Relaxed point defects in Sn2SO5 (P-421c)

Each is one defect in a periodic cell, named by the atoms that it adds and removes. Nearby atoms may have rearranged, and its site needn't be the most stable one. Unless it was free, the lattice is the bulk crystal's, which may come from another functional.

One interstitial H atom (HO80S16Sn32, charge +1), loosely relaxed in r2SCAN:
129
Lattice="0 10.9791 -8.9742 10.9791 0 -8.9742 -10.9791 0 -8.9742" pbc="T T T"
O 2.081 9.23 -23.768
O -1.886 9.931 -23.347
S -2.335 8.788 -22.532
S 2.313 8.737 -22.368
O 3.567 9.333 -21.881
O 1.176 9.161 -21.529
O -1.881 9.021 -21.115
Sn 5.396 8.701 -20.337
Sn 0.093 3.145 -20.218
Sn -0.267 7.814 -20.219
Sn -5.641 8.732 -20.231
O 3.755 7.479 -19.316
Sn -9.221 10.927 -19.163
Sn 1.776 10.928 -19.131
O -0.154 9.591 -18.979
O -4.374 7.363 -18.806
O 2.019 4.037 -18.478
H 1.918 5.436 -18.47
O -1.972 7.188 -18.534
O 1.748 6.497 -18.402
S 3.017 7.307 -18.049
S -3.205 7.794 -18.015
O -3.112 9.263 -17.993
O 7.843 9.263 -17.96
O -1.722 3.177 -17.939
S -3.189 3.267 -17.894
S 3.226 3.318 -17.945
S -7.773 7.819 -17.86
O 2.532 8.581 -17.561
O -7.166 9.054 -17.346
O -3.609 4.417 -17.069
O 3.761 6.527 -17.08
O -7.334 6.651 -17.069
O -1.406 0.234 -16.941
O -9.605 10.851 -16.935
O 1.317 10.872 -16.898
Sn 0.051 1.82 -16.776
Sn -0.122 9.27 -16.747
O -3.386 7.33 -16.598
O 7.499 7.304 -16.615
O 3.376 3.698 -16.509
Sn -7.796 10.86 -15.79
Sn 3.093 10.787 -15.745
Sn -2.26 5.686 -15.632
Sn 2.256 5.295 -15.384
O -2.06 1.861 -14.777
Sn -5.375 3.755 -14.697
Sn -5.508 7.295 -14.71
O 1.956 9.224 -14.702
Sn 5.551 3.745 -14.622
Sn 5.411 7.3 -14.62
O -6.84 5.342 -14.494
O -4.062 5.694 -14.478
O 4.096 5.322 -14.36
O 6.865 5.71 -14.445
O -1.843 9.866 -14.375
O 1.844 1.194 -14.339
O 1.674 3.58 -13.951
O -1.67 7.477 -14.018
O 9.257 7.539 -14.023
S 2.284 2.309 -13.489
O -7.195 2.409 -13.478
O 3.748 2.405 -13.469
O -3.731 8.651 -13.478
S -2.259 8.73 -13.527
O 7.176 8.704 -13.548
S -2.27 2.321 -13.366
O -2.337 3.791 -13.383
O 8.61 3.759 -13.428
O -8.577 7.27 -13.446
O 2.355 7.268 -13.357
S 2.271 8.736 -13.32
O -3.525 1.728 -12.876
O 7.429 1.694 -12.922
O 3.546 9.338 -12.905
O -1.126 1.874 -12.547
O -5.274 4.144 -12.464
O -5.631 6.913 -12.497
O 5.682 4.132 -12.407
O 5.335 6.92 -12.408
O 1.173 9.163 -12.428
Sn -7.217 5.452 -12.318
Sn -3.659 5.57 -12.261
Sn 7.286 5.575 -12.236
O 1.811 2.079 -12.09
Sn 3.759 5.46 -12.138
O -1.771 8.96 -12.129
Sn 5.663 2.316 -11.259
Sn -5.299 2.35 -11.297
Sn 0.17 3.22 -11.103
Sn -0.162 7.797 -11.094
O -3.677 3.469 -10.299
O 7.304 3.485 -10.323
O 3.673 7.627 -10.3
Sn -1.76 0.106 -10.2
Sn 9.173 0.058 -10.168
O -10.815 1.407 -10.015
O 0.174 1.407 -9.963
O -0.196 9.615 -9.954
O 4.357 3.643 -9.851
O -4.327 7.37 -9.902
O -6.563 3.718 -9.725
O 1.964 3.792 -9.48
O -1.945 7.201 -9.482
O -7.989 1.878 -9.047
S 3.227 3.209 -9.002
S -3.212 7.792 -9.032
O 3.161 1.743 -8.942
O -1.744 3.121 -8.929
S -3.212 3.219 -8.894
O 1.738 7.902 -8.905
O -3.821 1.964 -8.43
O 7.183 2.023 -8.427
O -3.633 4.354 -8.052
O -1.395 0.171 -7.958
Sn 0.045 1.817 -7.747
Sn -0.069 9.253 -7.736
O 3.466 3.717 -7.611
Sn -3.225 0.171 -6.831
Sn 7.764 0.249 -6.81
Sn 2.323 5.367 -6.674
Sn -2.32 5.688 -6.652
O -2.099 1.826 -5.855
O 1.938 1.151 -5.432
O 1.701 3.533 -5.067
S 2.323 2.303 -4.572
S -2.308 2.291 -4.448
O -1.15 1.837 -3.637
O 1.797 2.038 -3.195

One interstitial H atom (HO80S16Sn32, charge -1), loosely relaxed in r2SCAN:
129
Lattice="0 10.9791 -8.9742 10.9791 0 -8.9742 -10.9791 0 -8.9742" pbc="T T T"
O 1.978 9.156 -23.786
O -1.853 9.86 -23.32
S -2.295 8.703 -22.519
S 2.199 8.707 -22.366
O 3.447 9.355 -21.91
O 1.059 9.186 -21.551
O -1.841 8.897 -21.103
Sn 5.246 8.842 -20.43
Sn -5.661 8.651 -20.222
Sn 0.202 3.174 -20.113
Sn -0.169 7.794 -20.132
O 3.672 7.671 -19.314
Sn -9.219 10.877 -19.129
Sn 1.777 10.931 -19.144
O -0.187 9.587 -18.952
O -4.351 7.323 -18.808
O 1.992 3.742 -18.466
O -1.948 7.183 -18.541
O -1.697 3.113 -17.967
S -3.186 7.77 -18.01
S 7.76 7.879 -17.969
O -3.118 9.244 -18.014
S -3.162 3.24 -17.903
S 3.233 7.814 -17.887
O 1.763 7.895 -17.883
O 7.958 9.327 -17.803
O -7.212 8.976 -17.406
O 3.838 9.033 -17.343
O -3.556 4.393 -17.091
O -7.422 6.578 -17.089
O 3.674 6.622 -17.138
O -1.371 0.216 -16.925
O -9.607 10.758 -16.927
O 1.391 10.8 -16.938
Sn 0.092 1.775 -16.724
Sn -0.047 9.201 -16.739
O 3.521 3.687 -16.618
O -3.361 7.327 -16.601
O 7.469 7.297 -16.613
Sn -7.794 10.746 -15.771
Sn 3.178 10.839 -15.753
Sn 2.336 5.314 -15.666
Sn -2.304 5.69 -15.465
O -1.973 1.825 -14.81
O 2.062 9.159 -14.799
Sn 5.554 3.706 -14.656
Sn -5.337 3.806 -14.67
Sn -5.635 7.173 -14.668
Sn 5.428 7.275 -14.653
O -6.835 5.312 -14.487
O 4.105 5.301 -14.468
O -4.14 5.666 -14.49
O 6.878 5.68 -14.468
O 1.855 1.123 -14.346
O -1.789 9.91 -14.326
O 9.284 7.46 -14.05
O 1.699 3.523 -14.045
O -1.699 7.515 -13.987
O -7.229 2.235 -13.511
S 2.298 2.278 -13.544
O 3.769 2.359 -13.533
O 7.214 8.622 -13.53
O -3.746 8.748 -13.514
S -2.285 8.776 -13.509
S -2.193 2.273 -13.391
O -2.283 3.724 -13.362
O 8.622 3.765 -13.421
O 2.362 7.218 -13.425
O -8.692 7.257 -13.364
S 2.278 8.689 -13.392
O -3.439 1.624 -12.932
O 7.455 1.698 -12.902
O 3.527 9.284 -12.9
O -1.052 1.796 -12.576
O 1.13 9.119 -12.569
O -5.294 3.972 -12.503
O -5.684 7.004 -12.503
O 5.672 4.104 -12.447
O 5.308 6.872 -12.442
Sn 3.708 5.433 -12.25
Sn 7.271 5.544 -12.248
O -9.156 2 -12.089
O 1.846 2.083 -12.127
O -1.818 8.981 -12.094
Sn -7.036 5.392 -11.787
Sn -3.945 5.585 -11.78
Sn -5.248 2.129 -11.46
Sn 5.659 2.325 -11.254
Sn 0.172 3.184 -11.155
Sn -0.201 7.805 -11.141
H -5.491 5.485 -10.609
O -3.677 3.304 -10.343
O 7.319 3.457 -10.336
O 3.656 7.517 -10.334
Sn -1.776 0.046 -10.168
Sn 9.22 0.103 -10.154
O -10.787 1.375 -9.975
O 0.186 1.39 -9.978
O -0.189 9.603 -9.976
O -6.631 3.35 -9.888
O -4.359 7.616 -9.876
O 4.346 3.651 -9.838
O 1.944 3.793 -9.556
O -1.997 7.238 -9.501
O 3.115 1.732 -9.036
S -7.763 3.099 -8.993
S 3.185 3.207 -9.033
O 1.693 7.853 -8.988
O -1.766 3.073 -8.914
S -3.236 3.16 -8.916
S 3.159 7.73 -8.926
O -7.966 1.652 -8.817
O -3.843 1.942 -8.373
O 7.206 1.995 -8.437
O -3.673 4.354 -8.167
O -1.388 0.178 -7.962
Sn 0.05 1.778 -7.765
Sn -0.091 9.201 -7.751
O 3.368 3.65 -7.625
Sn -3.178 0.144 -6.777
Sn 7.797 0.233 -6.795
Sn -2.334 5.667 -6.69
Sn 2.307 5.289 -6.491
O -2.058 1.825 -5.825
O 1.792 1.078 -5.351
O 1.705 3.472 -5.001
S 2.289 2.209 -4.53
S -2.275 2.294 -4.417
O -1.128 1.862 -3.595

One interstitial H atom (HO80S16Sn32, atomic moments summing to 0.7 μB), loosely relaxed in r2SCAN:
129
Lattice="0 10.9791 -8.9742 10.9791 0 -8.9742 -10.9791 0 -8.9742" pbc="T T T"
O -1.875 9.853 -23.346
S -2.286 8.7 -22.522
S 2.268 8.672 -22.371
O 3.512 9.281 -21.879
O 1.118 9.086 -21.543
O -1.797 8.927 -21.117
Sn -5.715 8.677 -20.289
Sn 5.298 8.663 -20.257
Sn 0.193 3.182 -20.143
Sn -0.204 7.747 -20.127
O 3.628 7.539 -19.273
Sn -9.188 10.919 -19.161
Sn 1.821 10.938 -19.163
O -0.211 9.503 -18.901
O -4.494 7.343 -18.82
O -2.099 7.143 -18.632
O 1.973 3.797 -18.518
S -3.298 7.763 -18.067
O -3.191 9.232 -18.051
O -1.696 3.118 -17.973
O 7.852 9.237 -17.977
S -3.164 3.25 -17.922
S -7.799 7.748 -17.892
S 3.196 7.756 -17.855
O 1.723 7.858 -17.84
O -7.196 8.993 -17.399
O 3.82 8.993 -17.372
O -3.552 4.429 -17.141
O -7.327 6.589 -17.11
O -1.385 0.201 -16.951
O 3.627 6.599 -17.049
O -9.581 10.792 -16.952
O 1.442 10.792 -16.974
Sn 0.071 1.785 -16.762
Sn -0.005 9.181 -16.754
O 3.442 3.663 -16.624
O -3.456 7.307 -16.646
O 7.541 7.285 -16.611
H -0.761 7.315 -16.425
Sn -7.79 10.79 -15.778
Sn 3.219 10.798 -15.771
Sn -2.158 5.802 -15.672
Sn 2.286 5.288 -15.639
O -2.032 1.824 -14.794
O 2.03 9.147 -14.841
O -8.935 9.158 -14.801
Sn 5.537 3.694 -14.684
Sn -5.328 3.767 -14.709
Sn -5.518 7.27 -14.669
Sn 5.425 7.251 -14.676
O -6.834 5.306 -14.496
O 4.086 5.284 -14.478
O -4.048 5.703 -14.472
O 6.871 5.655 -14.481
O 1.843 1.108 -14.356
O -1.799 9.781 -14.398
O 1.669 3.503 -14.015
O 9.303 7.458 -14.041
O -1.7 7.402 -13.947
O -7.19 2.343 -13.53
S 2.278 2.254 -13.534
O 3.746 2.345 -13.516
O 2.329 7.203 -13.458
O -3.741 8.645 -13.502
O 7.227 8.596 -13.501
S -2.272 8.692 -13.519
S -2.259 2.26 -13.376
O -2.337 3.726 -13.357
O 8.619 3.734 -13.447
O -8.611 7.205 -13.44
S 2.249 8.671 -13.43
O 3.507 9.267 -12.958
O -3.514 1.647 -12.914
O 7.457 1.666 -12.927
O -1.117 1.801 -12.558
O 1.112 9.112 -12.602
O -5.27 4.092 -12.482
O 5.664 4.082 -12.473
O -5.664 6.879 -12.454
O 5.283 6.864 -12.468
Sn -7.229 5.407 -12.289
Sn 3.704 5.403 -12.27
Sn -3.67 5.534 -12.274
Sn 7.248 5.539 -12.266
O -9.13 2.045 -12.139
O 1.816 2.031 -12.122
O -1.799 8.948 -12.121
Sn -5.313 2.278 -11.339
Sn 5.68 2.287 -11.298
Sn 0.161 3.156 -11.146
Sn -0.17 7.788 -11.128
O 7.33 3.427 -10.361
O -3.665 3.379 -10.317
O 3.599 7.566 -10.349
Sn -1.779 0.001 -10.179
Sn 9.215 0.068 -10.181
O -10.777 1.383 -10
O 0.197 1.355 -9.981
O -0.18 9.589 -9.978
O -6.61 3.627 -9.882
O 4.363 3.635 -9.898
O -4.362 7.338 -9.864
O 1.968 3.761 -9.518
O -1.965 7.172 -9.531
O 3.177 1.707 -9.051
S -7.755 3.196 -9.06
S 3.236 3.18 -9.059
O -7.844 1.726 -9.036
S -3.216 7.77 -9.04
O -1.732 3.068 -8.93
S -3.202 3.162 -8.908
O 1.71 7.813 -8.892
O -3.804 1.915 -8.413
O 7.197 2.025 -8.417
O -3.63 4.312 -8.089
O -1.388 0.126 -7.971
Sn 0.058 1.744 -7.777
Sn -0.059 9.205 -7.763
O 3.473 3.636 -7.65
Sn -3.189 0.143 -6.806
Sn 7.79 0.209 -6.821
Sn 2.339 5.292 -6.679
Sn -2.306 5.642 -6.664
O -2.047 1.785 -5.843
O 1.88 1.113 -5.393
O 1.721 3.51 -5.064
S 2.323 2.261 -4.574
S -2.272 2.267 -4.437
O -1.127 1.836 -3.611
